Relaxed structures from a DFT study of Os on Ru's site at the I1 stacking fault on (0001) in Ru (P63/mmc)

They can include metastable forms and reference structures, such as a clean host or a free molecule. Learned potentials proposed many of the starting structures, and made any amorphous part.

A guest at one site (OsRu131), relaxed in r2SCAN:
132
Lattice="8.1128 -4.6839 0 0 9.3679 0 -1.3521 0.7807 23.4827" pbc="T T T"
Ru 6.768 -3.907 2.108
Ru 2.711 -1.566 2.108
Ru 5.416 -1.565 2.107
Ru 1.359 0.777 2.107
Ru 4.064 0.777 2.108
Ru 6.768 0.776 2.107
Ru 0.007 3.119 2.108
Ru 2.712 3.119 2.108
Ru 5.416 3.119 2.107
Ru 1.359 5.46 2.107
Ru 4.064 5.46 2.107
Ru 0.007 7.802 2.108
Ru 4.063 -2.346 4.247
Ru 6.767 -2.345 4.246
Ru 0.006 -0.003 4.247
Ru 2.71 -0.003 4.247
Ru 5.415 -0.004 4.247
Ru 1.358 2.338 4.247
Ru 4.062 2.338 4.246
Ru 6.767 2.338 4.247
Ru 0.006 4.681 4.247
Ru 2.71 4.681 4.247
Ru 5.414 4.68 4.247
Ru 1.358 7.022 4.246
Ru 6.766 -3.906 6.378
Ru 5.415 -1.565 6.379
Ru 1.358 0.777 6.379
Ru 4.063 0.778 6.379
Ru 6.767 0.777 6.379
Ru 0.005 3.119 6.378
Ru 2.712 3.119 6.379
Ru 5.415 3.119 6.378
Ru 1.358 5.461 6.378
Ru 4.063 5.461 6.379
Ru 0.007 7.802 6.379
Ru 2.71 7.802 6.379
Ru 4.061 -2.344 8.486
Ru 6.763 -2.343 8.484
Ru 2.71 -0.003 8.486
Ru 5.413 -0.003 8.486
Ru 1.357 2.341 8.486
Ru 4.063 2.341 8.484
Ru 6.766 2.34 8.486
Ru 0.005 4.681 8.486
Ru 2.709 4.681 8.486
Ru 5.414 4.681 8.486
Ru 1.357 7.02 8.484
Ru 0.003 9.365 8.486
Ru 6.764 -3.903 10.657
Ru 2.703 -1.559 10.656
Ru 5.409 -1.561 10.656
Os 1.352 0.781 10.656
Ru 4.053 0.781 10.656
Ru 6.761 0.781 10.656
Ru 0.002 3.12 10.657
Ru 2.703 3.12 10.656
Ru 5.409 3.123 10.656
Ru 1.352 5.465 10.656
Ru 4.056 5.464 10.656
Ru 0.002 7.809 10.656
Ru 5.404 -3.12 12.827
Ru 4.054 -0.779 12.829
Ru 6.756 -0.778 12.827
Ru -0.006 1.564 12.827
Ru 2.701 1.565 12.827
Ru 5.403 1.564 12.827
Ru 1.348 3.909 12.829
Ru 4.052 3.906 12.827
Ru 6.754 3.905 12.829
Ru -0.004 6.248 12.827
Ru 2.699 6.248 12.827
Ru 1.348 8.588 12.827
Ru 2.699 -1.558 14.934
Ru 5.403 -1.558 14.934
Ru 1.346 0.784 14.934
Ru 4.051 0.783 14.934
Ru 6.754 0.784 14.934
Ru -0.006 3.127 14.934
Ru 2.698 3.127 14.934
Ru 5.402 3.126 14.935
Ru 1.346 5.468 14.935
Ru 4.05 5.468 14.934
Ru 6.754 5.467 14.934
Ru -0.007 7.81 14.934
Ru 5.402 -3.119 17.066
Ru 1.346 -0.777 17.066
Ru 4.05 -0.777 17.067
Ru 6.755 -0.777 17.066
Ru -0.006 1.565 17.066
Ru 2.698 1.565 17.066
Ru 5.403 1.565 17.066
Ru 1.346 3.907 17.067
Ru 4.05 3.907 17.066
Ru 6.755 3.907 17.067
Ru -0.006 6.249 17.066
Ru 2.698 6.249 17.066
Ru 6.753 -3.899 19.205
Ru 2.697 -1.557 19.205
Ru 5.401 -1.557 19.206
Ru 1.345 0.785 19.206
Ru 4.05 0.785 19.205
Ru 6.753 0.785 19.206
Ru -0.007 3.127 19.205
Ru 2.697 3.127 19.205
Ru 5.401 3.127 19.206
Ru 1.345 5.469 19.206
Ru 4.049 5.469 19.206
Ru -0.007 7.811 19.205
Ru 5.407 -3.121 21.334
Ru 1.35 -0.779 21.334
Ru 4.054 -0.779 21.334
Ru 6.759 -0.78 21.334
Ru -0.002 1.563 21.333
Ru 2.702 1.562 21.334
Ru 5.406 1.563 21.334
Ru 1.35 3.904 21.334
Ru 4.054 3.904 21.334
Ru 6.759 3.905 21.334
Ru -0.002 6.246 21.334
Ru 2.702 6.247 21.334
Ru 2.706 -1.562 23.461
Ru 5.411 -1.563 23.461
Ru -1.35 0.78 23.462
Ru 1.354 0.779 23.463
Ru 4.058 0.779 23.461
Ru 0.002 3.121 23.462
Ru 2.706 3.121 23.461
Ru 5.411 3.122 23.462
Ru -1.35 5.463 23.461
Ru 1.354 5.463 23.462
Ru 4.059 5.463 23.461
Ru 0.002 7.805 23.461

A guest at one site (OsRu131), relaxed in r2SCAN:
132
Lattice="8.1128 -4.6839 0 0 9.3679 0 -1.3521 0.7807 23.4827" pbc="T T T"
Ru 6.768 -3.908 2.106
Ru 2.712 -1.566 2.107
Ru 5.416 -1.566 2.107
Ru 1.36 0.776 2.107
Ru 4.064 0.776 2.106
Ru 6.768 0.776 2.107
Ru 0.008 3.118 2.108
Ru 2.712 3.118 2.107
Ru 5.416 3.118 2.107
Ru 1.36 5.46 2.106
Ru 4.064 5.46 2.107
Ru 0.008 7.802 2.107
Ru 4.063 -2.346 4.246
Ru 6.766 -2.347 4.245
Ru 2.712 -0.004 4.245
Ru 5.415 -0.004 4.246
Ru 1.359 2.338 4.246
Ru 4.064 2.337 4.245
Ru 6.767 2.338 4.246
Ru 0.007 4.682 4.245
Ru 2.71 4.681 4.246
Ru 5.415 4.68 4.246
Ru 1.359 7.022 4.246
Ru 0.005 9.364 4.246
Ru 2.711 -1.565 6.38
Ru 5.416 -1.566 6.379
Ru 1.359 0.775 6.38
Ru 4.066 0.775 6.377
Ru 6.768 0.776 6.379
Ru 0.005 3.12 6.381
Ru 2.713 3.12 6.38
Ru 5.415 3.118 6.38
Ru 1.359 5.464 6.377
Ru 4.063 5.46 6.379
Ru 6.765 5.459 6.377
Ru 0.007 7.803 6.379
Ru 4.061 -2.345 8.486
Ru 6.765 -2.347 8.487
Ru 0.003 -0.002 8.487
Ru 2.712 -0.002 8.487
Ru 5.413 -0.003 8.486
Os 1.357 2.339 8.487
Ru 4.061 2.336 8.487
Ru 6.766 2.339 8.486
Ru 0.007 4.683 8.487
Ru 2.707 4.683 8.487
Ru 5.414 4.681 8.486
Ru 1.357 7.023 8.486
Ru 2.704 -1.562 10.656
Ru 5.408 -1.561 10.656
Ru 1.352 0.783 10.655
Ru 4.059 0.779 10.661
Ru 6.76 0.781 10.656
Ru 0.003 3.121 10.654
Ru 2.702 3.121 10.655
Ru 5.409 3.123 10.656
Ru 1.352 5.468 10.661
Ru 4.057 5.465 10.656
Ru 6.758 5.463 10.661
Ru 0 7.806 10.656
Ru 5.404 -3.119 12.828
Ru 4.051 -0.778 12.828
Ru 6.755 -0.777 12.83
Ru -0.005 1.564 12.828
Ru 2.7 1.564 12.828
Ru 5.404 1.565 12.828
Ru 1.347 3.907 12.828
Ru 4.053 3.907 12.83
Ru 6.756 3.906 12.828
Ru -0.005 6.248 12.828
Ru 2.7 6.248 12.828
Ru 1.347 8.589 12.83
Ru 6.754 -3.899 14.935
Ru 2.698 -1.558 14.934
Ru 5.401 -1.557 14.934
Ru 1.345 0.784 14.934
Ru 4.05 0.785 14.934
Ru 6.753 0.785 14.934
Ru -0.007 3.127 14.934
Ru 2.697 3.127 14.934
Ru 5.402 3.127 14.934
Ru 1.345 5.468 14.935
Ru 4.05 5.469 14.934
Ru -0.007 7.81 14.934
Ru 5.402 -3.119 17.065
Ru 1.346 -0.777 17.067
Ru 4.05 -0.777 17.066
Ru 6.754 -0.777 17.067
Ru -0.007 1.565 17.066
Ru 2.698 1.565 17.065
Ru 5.402 1.565 17.066
Ru 1.345 3.907 17.066
Ru 4.05 3.907 17.067
Ru 6.754 3.907 17.066
Ru -0.007 6.249 17.065
Ru 2.698 6.249 17.066
Ru 6.753 -3.899 19.206
Ru 2.696 -1.557 19.205
Ru 5.401 -1.557 19.205
Ru 1.344 0.785 19.205
Ru 4.049 0.785 19.206
Ru 6.753 0.785 19.205
Ru -0.008 3.127 19.204
Ru 2.697 3.127 19.205
Ru 5.401 3.127 19.205
Ru 1.344 5.469 19.206
Ru 4.049 5.469 19.205
Ru -0.008 7.811 19.205
Ru 5.406 -3.121 21.333
Ru 1.35 -0.779 21.334
Ru 4.054 -0.779 21.334
Ru 6.759 -0.78 21.334
Ru -0.002 1.563 21.334
Ru 2.702 1.563 21.333
Ru 5.406 1.563 21.334
Ru 1.35 3.904 21.334
Ru 4.054 3.905 21.334
Ru 6.759 3.905 21.334
Ru -0.002 6.246 21.333
Ru 2.702 6.246 21.334
Ru 2.707 -1.563 23.461
Ru 5.411 -1.563 23.462
Ru -1.35 0.779 23.462
Ru 1.355 0.779 23.461
Ru 4.059 0.779 23.461
Ru 0.002 3.121 23.461
Ru 2.707 3.121 23.461
Ru 5.411 3.121 23.461
Ru -1.35 5.464 23.462
Ru 1.354 5.463 23.462
Ru 4.059 5.463 23.461
Ru 0.002 7.805 23.461

A guest at one site (OsRu131), relaxed in r2SCAN:
132
Lattice="8.1128 -4.6839 0 0 9.3679 0 -1.3521 0.7807 23.4827" pbc="T T T"
Ru 6.767 -3.907 2.106
Ru 5.415 -1.565 2.107
Ru 1.359 0.776 2.108
Ru 4.064 0.778 2.106
Ru 6.768 0.776 2.107
Ru 0.006 3.119 2.106
Ru 2.713 3.119 2.106
Ru 5.416 3.119 2.107
Ru 1.359 5.46 2.107
Ru 4.064 5.46 2.107
Ru 0.008 7.801 2.106
Ru 2.711 7.801 2.106
Ru 4.062 -2.345 4.247
Ru 6.764 -2.344 4.244
Ru 2.712 -0.004 4.248
Ru 5.414 -0.003 4.247
Ru 1.358 2.34 4.248
Ru 4.065 2.34 4.244
Ru 6.767 2.339 4.247
Ru 0.006 4.68 4.247
Ru 2.71 4.68 4.247
Ru 5.415 4.681 4.247
Ru 1.358 7.019 4.244
Ru 0.004 9.363 4.248
Ru 6.767 -3.904 6.379
Ru 5.415 -1.565 6.38
Os 1.358 0.777 6.38
Ru 4.063 0.78 6.379
Ru 6.767 0.777 6.38
Ru 0.003 3.118 6.379
Ru 2.713 3.117 6.379
Ru 5.415 3.119 6.379
Ru 1.358 5.461 6.379
Ru 4.063 5.461 6.38
Ru 0.009 7.801 6.379
Ru 2.708 7.801 6.379
Ru 4.06 -2.344 8.486
Ru 6.763 -2.343 8.49
Ru 2.712 -0.004 8.486
Ru 5.412 -0.002 8.486
Ru 1.357 2.343 8.486
Ru 4.063 2.341 8.489
Ru 6.766 2.34 8.486
Ru 0.005 4.68 8.486
Ru 2.709 4.681 8.486
Ru 5.414 4.682 8.486
Ru 1.357 7.021 8.489
Ru 0.002 9.364 8.486
Ru 6.76 -3.902 10.659
Ru 5.409 -1.561 10.657
Ru 1.352 0.781 10.654
Ru 4.058 0.782 10.66
Ru 6.76 0.781 10.658
Ru -0.001 3.123 10.659
Ru 2.706 3.123 10.659
Ru 5.408 3.122 10.657
Ru 1.352 5.465 10.657
Ru 4.056 5.465 10.658
Ru 0 7.805 10.659
Ru 2.704 7.805 10.66
Ru 5.404 -3.12 12.828
Ru 1.348 -0.777 12.828
Ru 4.052 -0.778 12.828
Ru 6.756 -0.778 12.828
Ru -0.004 1.563 12.827
Ru 2.699 1.563 12.828
Ru 5.404 1.564 12.828
Ru 1.348 3.906 12.828
Ru 4.052 3.906 12.828
Ru 6.756 3.906 12.828
Ru -0.005 6.248 12.828
Ru 2.7 6.248 12.828
Ru 6.754 -3.9 14.934
Ru 2.698 -1.558 14.934
Ru 5.402 -1.558 14.933
Ru 1.346 0.784 14.934
Ru 4.05 0.784 14.934
Ru 6.754 0.784 14.934
Ru -0.006 3.126 14.934
Ru 2.698 3.126 14.934
Ru 5.402 3.126 14.934
Ru 1.346 5.468 14.934
Ru 4.05 5.468 14.934
Ru -0.006 7.81 14.934
Ru 5.403 -3.119 17.066
Ru 1.346 -0.777 17.066
Ru 4.05 -0.777 17.066
Ru 6.755 -0.777 17.066
Ru -0.006 1.565 17.065
Ru 2.698 1.565 17.066
Ru 5.402 1.565 17.066
Ru 1.346 3.907 17.066
Ru 4.05 3.907 17.066
Ru 6.755 3.907 17.066
Ru -0.006 6.249 17.066
Ru 2.698 6.249 17.066
Ru 6.754 -3.899 19.205
Ru 2.697 -1.557 19.205
Ru 5.401 -1.557 19.205
Ru 1.345 0.785 19.205
Ru 4.049 0.785 19.205
Ru 6.754 0.785 19.205
Ru -0.007 3.127 19.205
Ru 2.697 3.127 19.205
Ru 5.401 3.127 19.205
Ru 1.345 5.469 19.205
Ru 4.049 5.469 19.205
Ru -0.007 7.811 19.205
Ru 5.406 -3.121 21.334
Ru 1.35 -0.78 21.334
Ru 4.054 -0.779 21.333
Ru 6.758 -0.779 21.334
Ru -0.002 1.562 21.333
Ru 2.702 1.563 21.334
Ru 5.406 1.562 21.333
Ru 1.35 3.904 21.334
Ru 4.054 3.904 21.333
Ru 6.759 3.904 21.334
Ru -0.002 6.246 21.333
Ru 2.702 6.246 21.333
Ru 2.706 -1.563 23.461
Ru 5.41 -1.562 23.46
Ru -1.35 0.78 23.461
Ru 1.354 0.78 23.461
Ru 4.059 0.78 23.461
Ru 0.002 3.121 23.461
Ru 2.706 3.121 23.46
Ru 5.411 3.121 23.461
Ru -1.35 5.464 23.461
Ru 1.354 5.463 23.461
Ru 4.058 5.463 23.461
Ru 0.002 7.805 23.46

A guest at one site (OsRu131), relaxed in r2SCAN:
132
Lattice="8.1128 -4.6839 0 0 9.3679 0 -1.3521 0.7807 23.4827" pbc="T T T"
Ru 6.768 -3.905 2.108
Ru 5.417 -1.566 2.108
Os 1.36 0.776 2.108
Ru 4.065 0.779 2.108
Ru 6.769 0.776 2.108
Ru 0.005 3.117 2.108
Ru 2.715 3.117 2.108
Ru 5.416 3.118 2.108
Ru 1.36 5.46 2.108
Ru 4.064 5.46 2.108
Ru 0.01 7.8 2.108
Ru 2.71 7.8 2.108
Ru 4.063 -2.346 4.247
Ru 2.713 -0.005 4.246
Ru 5.415 -0.004 4.247
Ru 1.359 2.34 4.246
Ru 6.768 2.338 4.248
Ru 0.007 4.679 4.247
Ru 2.711 4.679 4.248
Ru 5.416 4.68 4.247
Ru 0.006 9.363 4.246
Ru 6.765 -2.344 4.25
Ru 4.066 2.34 4.25
Ru 1.359 7.019 4.25
Ru 6.767 -3.907 6.381
Ru 5.415 -1.565 6.381
Ru 1.359 0.777 6.38
Ru 4.064 0.777 6.381
Ru 6.768 0.777 6.381
Ru 0.006 3.119 6.381
Ru 2.712 3.119 6.381
Ru 5.416 3.119 6.381
Ru 1.359 5.46 6.381
Ru 4.063 5.461 6.381
Ru 0.007 7.802 6.381
Ru 2.711 7.802 6.381
Ru 4.061 -2.345 8.487
Ru 6.766 -2.345 8.488
Ru 0.005 -0.003 8.486
Ru 2.709 -0.003 8.486
Ru 5.414 -0.003 8.487
Ru 1.357 2.339 8.486
Ru 4.061 2.339 8.488
Ru 6.766 2.339 8.487
Ru 0.005 4.681 8.487
Ru 2.709 4.681 8.487
Ru 5.413 4.681 8.487
Ru 1.357 7.023 8.488
Ru 6.761 -3.903 10.657
Ru 2.704 -1.562 10.657
Ru 5.408 -1.561 10.657
Ru 1.352 0.781 10.657
Ru 4.057 0.781 10.657
Ru 6.761 0.781 10.657
Ru 0 3.122 10.657
Ru 2.705 3.123 10.656
Ru 5.409 3.123 10.657
Ru 1.352 5.465 10.657
Ru 4.056 5.465 10.657
Ru 0 7.806 10.656
Ru 5.404 -3.12 12.827
Ru 1.347 -0.778 12.827
Ru 4.051 -0.778 12.827
Ru 6.756 -0.778 12.827
Ru -0.005 1.564 12.826
Ru 2.699 1.564 12.827
Ru 5.403 1.564 12.827
Ru 1.347 3.906 12.827
Ru 4.051 3.906 12.827
Ru 6.756 3.906 12.827
Ru -0.005 6.248 12.827
Ru 2.699 6.248 12.827
Ru 6.754 -3.899 14.934
Ru 2.697 -1.557 14.933
Ru 5.402 -1.557 14.933
Ru 1.345 0.785 14.934
Ru 4.049 0.785 14.933
Ru 6.754 0.785 14.933
Ru -0.007 3.126 14.934
Ru 2.697 3.127 14.933
Ru 5.402 3.127 14.933
Ru 1.345 5.469 14.933
Ru 4.05 5.469 14.933
Ru -0.007 7.811 14.933
Ru 5.402 -3.118 17.066
Ru 1.345 -0.777 17.065
Ru 4.05 -0.777 17.065
Ru 6.754 -0.777 17.066
Ru -0.007 1.565 17.065
Ru 2.698 1.566 17.065
Ru 5.402 1.565 17.065
Ru 1.345 3.907 17.066
Ru 4.05 3.907 17.065
Ru 6.754 3.907 17.066
Ru -0.007 6.249 17.065
Ru 2.697 6.249 17.065
Ru 6.753 -3.899 19.205
Ru 2.696 -1.557 19.204
Ru 5.401 -1.557 19.204
Ru 1.344 0.785 19.205
Ru 4.049 0.785 19.204
Ru 6.753 0.785 19.204
Ru -0.008 3.127 19.205
Ru 2.697 3.127 19.203
Ru 5.401 3.127 19.204
Ru 1.344 5.469 19.204
Ru 4.048 5.469 19.204
Ru -0.008 7.811 19.203
Ru 5.406 -3.12 21.332
Ru 4.054 -0.779 21.333
Ru 6.757 -0.779 21.332
Ru -0.002 1.563 21.333
Ru 2.703 1.564 21.332
Ru 5.406 1.563 21.333
Ru 1.351 3.905 21.332
Ru 4.055 3.905 21.332
Ru 6.759 3.904 21.332
Ru -0.002 6.246 21.332
Ru 2.702 6.247 21.333
Ru 1.349 8.587 21.332
Ru 2.706 -1.562 23.461
Ru 5.408 -1.561 23.459
Ru 1.356 0.778 23.463
Ru 4.058 0.779 23.461
Ru 0.002 3.123 23.463
Ru 2.709 3.123 23.458
Ru 5.411 3.122 23.461
Ru -1.35 5.463 23.461
Ru 1.354 5.463 23.461
Ru 4.06 5.463 23.461
Ru 0.002 7.802 23.458
Ru -1.351 10.146 23.463

A guest at one site (OsRu131), relaxed in r2SCAN:
132
Lattice="8.1128 -4.6839 0 0 9.3679 0 -1.3521 0.7807 23.4827" pbc="T T T"
Ru 6.766 -3.906 2.107
Ru 2.714 -1.567 2.111
Ru 5.416 -1.566 2.108
Ru 1.361 0.778 2.107
Ru 4.063 0.776 2.108
Ru 6.768 0.777 2.108
Ru 0.007 3.122 2.111
Ru 2.711 3.118 2.108
Ru 5.413 3.117 2.111
Ru 1.359 5.461 2.108
Ru 4.064 5.46 2.108
Ru 0.007 7.8 2.107
Ru 4.063 -2.346 4.248
Ru 6.767 -2.344 4.249
Ru 0.006 -0.003 4.248
Ru 2.711 -0.004 4.249
Ru 5.415 -0.004 4.248
Ru 1.358 2.34 4.249
Ru 4.062 2.338 4.249
Ru 6.766 2.338 4.249
Ru 0.006 4.681 4.249
Ru 2.71 4.68 4.248
Ru 5.414 4.679 4.249
Ru 1.359 7.022 4.249
Ru 6.767 -3.907 6.38
Ru 2.711 -1.565 6.381
Ru 5.415 -1.565 6.38
Ru 1.358 0.777 6.38
Ru 4.063 0.777 6.381
Ru 6.767 0.777 6.381
Ru 0.006 3.119 6.381
Ru 2.711 3.119 6.381
Ru 5.415 3.119 6.381
Ru 1.358 5.461 6.381
Ru 4.063 5.461 6.38
Ru 0.006 7.803 6.38
Ru 4.061 -2.345 8.487
Ru 6.765 -2.344 8.486
Ru 0.004 -0.003 8.487
Ru 2.709 -0.003 8.486
Ru 5.413 -0.003 8.487
Ru 1.357 2.34 8.486
Ru 4.061 2.339 8.487
Ru 6.765 2.339 8.486
Ru 0.005 4.681 8.487
Ru 2.709 4.681 8.487
Ru 5.413 4.681 8.486
Ru 1.357 7.023 8.486
Ru 6.761 -3.904 10.655
Ru 2.704 -1.561 10.657
Ru 5.409 -1.561 10.657
Ru 1.352 0.78 10.656
Ru 4.056 0.781 10.657
Ru 6.761 0.78 10.657
Ru 0 3.123 10.657
Ru 2.705 3.123 10.657
Ru 5.408 3.123 10.657
Ru 1.352 5.465 10.657
Ru 4.056 5.464 10.657
Ru 0 7.807 10.656
Ru 5.404 -3.12 12.827
Ru 1.347 -0.778 12.826
Ru 4.052 -0.778 12.827
Ru 6.756 -0.778 12.827
Ru -0.005 1.564 12.827
Ru 2.7 1.564 12.827
Ru 5.404 1.564 12.827
Ru 1.348 3.906 12.827
Ru 4.052 3.906 12.827
Ru 6.756 3.906 12.827
Ru -0.005 6.248 12.827
Ru 2.7 6.248 12.827
Ru 6.755 -3.9 14.932
Ru 2.698 -1.558 14.933
Ru 5.402 -1.558 14.933
Ru 1.346 0.784 14.933
Ru 4.05 0.784 14.933
Ru 6.754 0.784 14.932
Ru -0.006 3.126 14.933
Ru 2.698 3.126 14.932
Ru 5.402 3.126 14.933
Ru 1.346 5.468 14.933
Ru 4.05 5.468 14.933
Ru -0.006 7.81 14.933
Ru 5.402 -3.119 17.065
Ru 1.346 -0.777 17.064
Ru 4.05 -0.777 17.065
Ru 6.755 -0.777 17.064
Ru -0.006 1.565 17.065
Ru 2.698 1.565 17.065
Ru 5.402 1.565 17.065
Ru 1.346 3.907 17.065
Ru 4.05 3.907 17.064
Ru 6.755 3.907 17.065
Ru -0.006 6.249 17.065
Ru 2.698 6.249 17.065
Ru 6.753 -3.899 19.205
Ru 2.698 -1.557 19.204
Ru 5.402 -1.556 19.203
Ru 1.346 0.784 19.203
Ru 4.049 0.785 19.204
Ru 6.754 0.785 19.204
Ru -0.008 3.128 19.203
Ru 2.697 3.127 19.204
Ru 5.4 3.127 19.203
Ru 1.345 5.469 19.204
Ru 4.048 5.468 19.203
Ru -0.006 7.81 19.203
Ru 5.405 -3.121 21.335
Ru 1.353 -0.781 21.331
Ru 4.055 -0.78 21.334
Ru 6.759 -0.776 21.331
Ru 0 1.563 21.335
Ru 2.701 1.562 21.334
Ru 5.407 1.563 21.334
Ru 1.35 3.904 21.334
Ru 4.052 3.903 21.331
Ru 6.759 3.903 21.335
Ru -0.002 6.247 21.334
Ru 2.703 6.246 21.334
Ru 2.706 -1.562 23.462
Ru 5.413 -1.561 23.462
Os -1.35 0.78 23.462
Ru 1.354 0.776 23.462
Ru 4.058 0.779 23.462
Ru -0.001 3.123 23.462
Ru 2.706 3.122 23.462
Ru 5.408 3.123 23.462
Ru -1.35 5.463 23.462
Ru 1.354 5.463 23.462
Ru 4.058 5.46 23.462
Ru 0.005 7.807 23.462
